Relaxed structures: Im-3m W(100) on F-43m BAs(100)

9 cells of W(100) on 8 of BAs(100), with [010] along [001]; the film is strained by +0.9% and +0.9% in the plane and −0.5% along its normal. The learned potential PET-MAD placed the film on the substrate, for up to three pairs of terminations. DFT then relaxed up to 6 Å on each side of the interface, with the rest of the substrate held and the rest of the film rigid, and the same atoms of each slab alone.

The interface (As80B80W72), relaxed in r2SCAN+rVV10:
232
Lattice="6.7606 6.7606 0 -6.7606 6.7606 0 0 0 50.4" pbc="T T F"
B 3.373 3.38 7.371
B 3.373 10.141 7.371
B -3.377 6.761 7.599
B 3.384 6.761 7.599
As 0.004 2.063 8.27
As 0.002 4.701 8.272
As 0.004 8.824 8.27
As 0.002 11.462 8.272
As -3.378 5.024 8.452
As 3.382 5.024 8.452
As -3.376 8.499 8.453
As 3.384 8.499 8.453
B -1.571 1.747 9.607
B 1.58 1.749 9.605
B -1.573 5.011 9.609
B 1.578 5.013 9.607
B -1.571 8.507 9.607
B 1.58 8.509 9.605
B -1.573 11.772 9.609
B 1.578 11.774 9.607
As -5.111 6.762 10.738
As -1.649 6.76 10.739
As 1.65 6.762 10.738
As 5.112 6.76 10.739
As -1.71 3.379 10.847
As 1.713 3.381 10.846
As -1.71 10.14 10.847
As 1.713 10.142 10.846
B -3.38 6.76 11.93
B 3.38 6.76 11.93
B 0 0 11.977
B -3.38 3.38 12.024
B 0.001 3.38 12.002
B 3.381 3.38 12.024
B 0 6.761 11.977
B 0.001 10.141 12.002
As 0 1.69 13.174
As -3.38 5.07 13.174
As 0 5.07 13.174
As 3.38 5.07 13.174
As -3.38 8.451 13.174
As 0 8.451 13.174
As 3.38 8.451 13.174
As 0 11.831 13.174
B -1.69 1.69 14.369
B 1.69 1.69 14.369
B -5.07 5.07 14.369
B -1.69 5.07 14.369
B 1.69 5.07 14.369
B 5.07 5.07 14.369
B -1.69 8.451 14.369
B 1.69 8.451 14.369
As -1.69 3.38 15.564
As 1.69 3.38 15.564
As -5.07 6.761 15.564
As -1.69 6.761 15.564
As 1.69 6.761 15.564
As 5.07 6.761 15.564
As -1.69 10.141 15.564
As 1.69 10.141 15.564
B 0 0 16.759
B -3.38 3.38 16.759
B 0 3.38 16.759
B 3.38 3.38 16.759
B -3.38 6.761 16.759
B 0 6.761 16.759
B 3.38 6.761 16.759
B 0 10.141 16.759
As 0 1.69 17.954
As -3.38 5.07 17.954
As 0 5.07 17.954
As 3.38 5.07 17.954
As -3.38 8.451 17.954
As 0 8.451 17.954
As 3.38 8.451 17.954
As 0 11.831 17.954
B -1.69 1.69 19.149
B 1.69 1.69 19.149
B -5.07 5.07 19.149
B -1.69 5.07 19.149
B 1.69 5.07 19.149
B 5.07 5.07 19.149
B -1.69 8.451 19.149
B 1.69 8.451 19.149
As -1.69 3.38 20.344
As 1.69 3.38 20.344
As -5.07 6.761 20.344
As -1.69 6.761 20.344
As 1.69 6.761 20.344
As 5.07 6.761 20.344
As -1.69 10.141 20.344
As 1.69 10.141 20.344
B 0 0 21.539
B -3.38 3.38 21.539
B 0 3.38 21.539
B 3.38 3.38 21.539
B -3.38 6.761 21.539
B 0 6.761 21.539
B 3.38 6.761 21.539
B 0 10.141 21.539
As 0 1.69 22.734
As -3.38 5.07 22.734
As 0 5.07 22.734
As 3.38 5.07 22.734
As -3.38 8.451 22.734
As 0 8.451 22.734
As 3.38 8.451 22.734
As 0 11.831 22.734
B -1.69 1.69 23.93
B 1.69 1.69 23.93
B -5.07 5.07 23.93
B -1.69 5.07 23.93
B 1.69 5.07 23.93
B 5.07 5.07 23.93
B -1.69 8.451 23.93
B 1.69 8.451 23.93
As -1.69 3.38 25.125
As 1.69 3.38 25.125
As -5.07 6.761 25.125
As -1.69 6.761 25.125
As 1.69 6.761 25.125
As 5.07 6.761 25.125
As -1.69 10.141 25.125
As 1.69 10.141 25.125
B 0 3.38 26.312
B 0 6.763 26.274
B -3.372 10.14 26.345
B 0 10.14 26.277
B 3.371 10.141 26.345
B 0 13.518 26.273
B -3.381 6.76 26.355
B 3.38 6.761 26.355
As -0.001 8.448 27.434
As -0.001 11.833 27.434
As 0 1.657 27.472
As 0 5.103 27.473
As -3.39 5.062 27.57
As 3.389 5.062 27.569
As -3.372 8.458 27.57
As 3.37 8.459 27.57
B -1.655 1.712 28.71
B 1.654 1.711 28.71
B -1.655 5.048 28.71
B 1.654 5.048 28.711
B -1.606 8.43 28.697
B 1.604 8.431 28.696
B -1.606 11.85 28.697
B 1.603 11.85 28.696
As -1.447 10.14 29.846
As 1.443 10.14 29.846
As -1.316 3.38 29.901
As 1.313 3.38 29.901
As -1.537 6.745 29.939
As 1.535 6.745 29.939
As -5.225 6.775 29.939
As 5.223 6.775 29.939
B -3.381 6.755 30.787
B 3.38 6.763 30.787
B -2.345 10.139 31.612
B 2.337 10.139 31.613
W -0.003 0.971 32.138
W -0.003 5.785 32.139
W -4.454 5.626 32.243
W 4.447 5.625 32.243
W -2.313 7.892 32.244
W 2.306 7.891 32.243
W -0.004 10.139 32.188
W -2.233 3.378 32.295
W 2.226 3.378 32.296
W -0.004 3.378 33.694
W -2.243 5.615 33.737
W 2.235 5.615 33.737
W -4.525 7.901 33.738
W -0.004 7.879 33.716
W 4.518 7.901 33.737
W -0.004 12.398 33.716
W -2.252 10.139 33.838
W 2.245 10.139 33.838
W -0.004 1.124 35.326
W -4.513 5.636 35.341
W -0.004 5.632 35.326
W 4.505 5.636 35.341
W -2.255 7.881 35.341
W 2.247 7.881 35.341
W -0.004 10.139 35.345
W -2.238 3.378 35.351
W 2.23 3.378 35.351
W -0.004 3.378 36.88
W -2.253 5.633 36.885
W 2.245 5.634 36.885
W -4.516 7.883 36.885
W -0.004 7.887 36.877
W 4.508 7.883 36.885
W -2.261 10.139 36.902
W 2.252 10.139 36.902
W -0.004 12.39 36.877
W -0.004 1.125 38.475
W -2.258 3.378 38.475
W 2.249 3.378 38.475
W -4.511 5.632 38.475
W -0.004 5.632 38.475
W 4.503 5.632 38.475
W -2.258 7.885 38.475
W 2.249 7.885 38.475
W -0.004 10.139 38.475
W -0.004 3.378 40.005
W -2.257 5.632 40.005
W 2.25 5.632 40.005
W -4.511 7.886 40.005
W -0.004 7.886 40.005
W 4.504 7.886 40.005
W -2.257 10.139 40.005
W 2.25 10.139 40.005
W -0.004 12.393 40.005
W -0.001 1.126 41.652
W -2.255 3.379 41.652
W 2.252 3.379 41.652
W -4.508 5.633 41.652
W -0.001 5.633 41.652
W 4.506 5.633 41.652
W -2.255 7.886 41.652
W 2.252 7.886 41.652
W -0.001 10.14 41.652
W 0.004 3.378 43.024
W -2.25 5.632 43.024
W 2.257 5.632 43.024
W -4.503 7.886 43.024
W 0.004 7.886 43.024
W 4.511 7.886 43.024
W -2.25 10.139 43.024
W 2.257 10.139 43.024
W 0.004 12.393 43.024

The strained slab of Im-3m W(100) alone (W72), relaxed in r2SCAN+rVV10:
72
Lattice="6.7606 6.7606 0 -6.7606 6.7606 0 0 0 24" pbc="T T F"
W -0.008 0.845 6.635
W -4.515 5.912 6.635
W -0.008 5.912 6.635
W 4.499 5.912 6.635
W -2.262 7.606 6.635
W 2.246 7.606 6.635
W -2.266 3.379 6.681
W 2.241 3.379 6.681
W -0.012 10.139 6.681
W -0.01 3.379 8.035
W -2.264 10.139 8.035
W 2.243 10.139 8.035
W -2.263 5.582 8.099
W 2.244 5.582 8.099
W -4.516 7.936 8.099
W -0.01 7.936 8.099
W 4.498 7.936 8.099
W -0.01 12.343 8.099
W -0.01 1.129 9.678
W -2.263 3.379 9.726
W 2.244 3.379 9.726
W -4.517 5.628 9.678
W -0.01 5.628 9.678
W 4.497 5.628 9.678
W -2.263 7.89 9.678
W 2.244 7.89 9.678
W -0.01 10.139 9.726
W -0.01 3.379 11.229
W -2.263 5.633 11.24
W 2.244 5.633 11.24
W -4.517 7.885 11.24
W -0.01 7.885 11.24
W 4.497 7.885 11.24
W -2.263 10.139 11.229
W 2.244 10.139 11.229
W -0.01 12.394 11.24
W -0.01 1.125 12.827
W -2.263 3.379 12.827
W 2.244 3.379 12.827
W -4.517 5.632 12.827
W -0.01 5.632 12.827
W 4.497 5.632 12.827
W -2.263 7.886 12.827
W 2.244 7.886 12.827
W -0.01 10.139 12.827
W -0.009 3.379 14.357
W -2.263 5.633 14.357
W 2.244 5.633 14.357
W -4.516 7.886 14.357
W -0.009 7.886 14.357
W 4.498 7.886 14.357
W -2.263 10.14 14.357
W 2.244 10.14 14.357
W -0.009 12.393 14.357
W -0.007 1.126 16.004
W -2.26 3.38 16.004
W 2.247 3.38 16.004
W -4.514 5.633 16.004
W -0.007 5.633 16.004
W 4.5 5.633 16.004
W -2.26 7.887 16.004
W 2.247 7.887 16.004
W -0.007 10.14 16.004
W -0.002 3.379 17.376
W -2.256 5.633 17.376
W 2.252 5.633 17.376
W -4.509 7.886 17.376
W -0.002 7.886 17.376
W 4.505 7.886 17.376
W -2.256 10.14 17.376
W 2.252 10.14 17.376
W -0.002 12.393 17.376

The interface (As80B80W72), relaxed in r2SCAN+rVV10:
232
Lattice="6.7606 6.7606 0 -6.7606 6.7606 0 0 0 50.4" pbc="T T F"
As -3.383 4.646 7.112
As 3.378 4.646 7.112
As -3.382 8.893 7.112
As 3.379 8.893 7.112
B -4.374 8.517 8.849
B 2.387 8.517 8.849
B -4.37 5.006 8.855
B -2.394 5.01 8.857
B 2.39 5.006 8.855
B 4.367 5.01 8.857
B -2.389 8.52 8.852
B 4.371 8.52 8.852
As -4.964 6.762 9.733
As -1.793 6.765 9.73
As 1.796 6.762 9.733
As 4.967 6.765 9.73
As -1.741 3.385 9.867
As 1.741 3.38 9.868
As -1.741 10.146 9.867
As 1.741 10.141 9.868
B 0 0.001 10.876
B 0 6.762 10.876
B 0 3.382 10.988
B 0 10.142 10.988
B -3.379 6.762 11.107
B 3.382 6.762 11.107
B -3.379 3.38 11.17
B 3.381 3.38 11.17
As 0.001 1.676 12.172
As 0.001 5.089 12.172
As 0.001 8.436 12.172
As 0.001 11.85 12.172
As -3.38 5.082 12.278
As 3.381 5.082 12.278
As -3.38 8.44 12.278
As 3.381 8.44 12.278
B -1.69 1.69 13.416
B 1.69 1.69 13.416
B -5.07 5.07 13.416
B -1.69 5.07 13.416
B 1.69 5.07 13.416
B 5.07 5.07 13.416
B -1.69 8.451 13.416
B 1.69 8.451 13.416
As -1.69 3.38 14.611
As 1.69 3.38 14.611
As -5.07 6.761 14.611
As -1.69 6.761 14.611
As 1.69 6.761 14.611
As 5.07 6.761 14.611
As -1.69 10.141 14.611
As 1.69 10.141 14.611
B 0 0 15.806
B -3.38 3.38 15.806
B 0 3.38 15.806
B 3.38 3.38 15.806
B -3.38 6.761 15.806
B 0 6.761 15.806
B 3.38 6.761 15.806
B 0 10.141 15.806
As 0 1.69 17.001
As -3.38 5.07 17.001
As 0 5.07 17.001
As 3.38 5.07 17.001
As -3.38 8.451 17.001
As 0 8.451 17.001
As 3.38 8.451 17.001
As 0 11.831 17.001
B -1.69 1.69 18.197
B 1.69 1.69 18.197
B -5.07 5.07 18.197
B -1.69 5.07 18.197
B 1.69 5.07 18.197
B 5.07 5.07 18.197
B -1.69 8.451 18.197
B 1.69 8.451 18.197
As -1.69 3.38 19.392
As 1.69 3.38 19.392
As -5.07 6.761 19.392
As -1.69 6.761 19.392
As 1.69 6.761 19.392
As 5.07 6.761 19.392
As -1.69 10.141 19.392
As 1.69 10.141 19.392
B 0 0 20.587
B -3.38 3.38 20.587
B 0 3.38 20.587
B 3.38 3.38 20.587
B -3.38 6.761 20.587
B 0 6.761 20.587
B 3.38 6.761 20.587
B 0 10.141 20.587
As 0 1.69 21.782
As -3.38 5.07 21.782
As 0 5.07 21.782
As 3.38 5.07 21.782
As -3.38 8.451 21.782
As 0 8.451 21.782
As 3.38 8.451 21.782
As 0 11.831 21.782
B -1.69 1.69 22.977
B 1.69 1.69 22.977
B -5.07 5.07 22.977
B -1.69 5.07 22.977
B 1.69 5.07 22.977
B 5.07 5.07 22.977
B -1.69 8.451 22.977
B 1.69 8.451 22.977
As -1.69 3.38 24.172
As 1.69 3.38 24.172
As -5.07 6.761 24.172
As -1.69 6.761 24.172
As 1.69 6.761 24.172
As 5.07 6.761 24.172
As -1.69 10.141 24.172
As 1.69 10.141 24.172
B 0 0 25.367
B -3.38 3.38 25.367
B 0 3.38 25.367
B 3.38 3.38 25.367
B -3.38 6.761 25.367
B 0 6.761 25.367
B 3.38 6.761 25.367
B 0 10.141 25.367
As -0.045 1.69 26.537
As 0.001 5.07 26.532
As -3.38 8.451 26.511
As 0.046 8.451 26.537
As 0.001 11.831 26.532
As -3.38 5.066 26.639
As 3.38 5.075 26.639
As 3.381 8.451 26.579
B 1.661 1.69 27.633
B -1.66 8.451 27.635
B -1.595 5.026 27.8
B 1.595 5.113 27.801
B 1.72 8.45 27.79
B 5.041 8.45 27.789
B 1.595 11.788 27.801
B -1.594 11.875 27.8
As 1.542 3.333 28.87
As -5.219 6.808 28.87
As -1.539 6.806 28.871
As -1.539 10.095 28.871
As -1.639 3.346 29.078
As 1.641 6.794 29.078
As 5.122 6.794 29.078
As 1.641 10.106 29.078
B 3.382 3.394 29.643
B -3.379 6.746 29.643
B -3.379 3.462 30.196
B 3.382 6.678 30.196
B 0.042 0.717 30.292
B 0.042 2.663 30.293
B -0.041 7.476 30.293
B -0.041 9.423 30.293
As -3.375 8.45 30.499
As 3.373 8.45 31.338
As 3.373 4.209 31.462
As -3.389 5.931 31.461
W -0.792 1.689 32.243
W 0.788 8.45 32.247
W 0.871 3.827 32.496
W -5.888 6.313 32.497
W -0.877 6.31 32.5
W -0.877 10.589 32.501
W -3.382 3.844 32.598
W 3.379 6.296 32.598
W -3.383 8.45 32.793
W 1.089 1.69 34.114
W -1.149 3.949 34.067
W 3.379 3.95 34.148
W -3.382 6.189 34.149
W 1.145 6.192 34.067
W 5.612 6.191 34.066
W -1.094 8.45 34.115
W 3.379 8.45 34.11
W 1.145 10.709 34.067
W -1.142 1.689 35.641
W 1.138 8.45 35.641
W -3.382 3.94 35.687
W 1.127 3.948 35.664
W -5.634 6.191 35.664
W -1.13 6.191 35.664
W 3.379 6.2 35.687
W -3.383 8.45 35.748
W -1.131 10.709 35.664
W 1.117 1.69 37.239
W -1.13 3.943 37.225
W 3.378 3.941 37.238
W -3.382 6.198 37.238
W 1.126 6.197 37.225
W 5.63 6.197 37.225
W -1.121 8.45 37.239
W 3.378 8.45 37.233
W 1.126 10.703 37.225
W -1.129 1.69 38.816
W -3.382 3.943 38.816
W 1.125 3.943 38.816
W -5.636 6.197 38.816
W -1.129 6.197 38.816
W 3.378 6.197 38.816
W -3.382 8.45 38.816
W 1.125 8.45 38.816
W -1.129 10.704 38.816
W 1.125 1.69 40.346
W -1.128 3.943 40.346
W 3.379 3.943 40.346
W -3.382 6.197 40.346
W 1.125 6.197 40.346
W 5.633 6.197 40.346
W -1.128 8.45 40.346
W 3.379 8.45 40.346
W 1.125 10.704 40.346
W -1.126 1.69 41.993
W -3.379 3.944 41.993
W 1.128 3.944 41.993
W -5.633 6.198 41.993
W -1.126 6.198 41.993
W 3.381 6.198 41.993
W -3.379 8.451 41.993
W 1.128 8.451 41.993
W -1.126 10.705 41.993
W 1.133 1.69 43.365
W -1.121 3.943 43.365
W 3.386 3.943 43.365
W -3.374 6.197 43.365
W 1.133 6.197 43.365
W 5.64 6.197 43.365
W -1.121 8.45 43.365
W 3.386 8.45 43.365
W 1.133 10.704 43.365
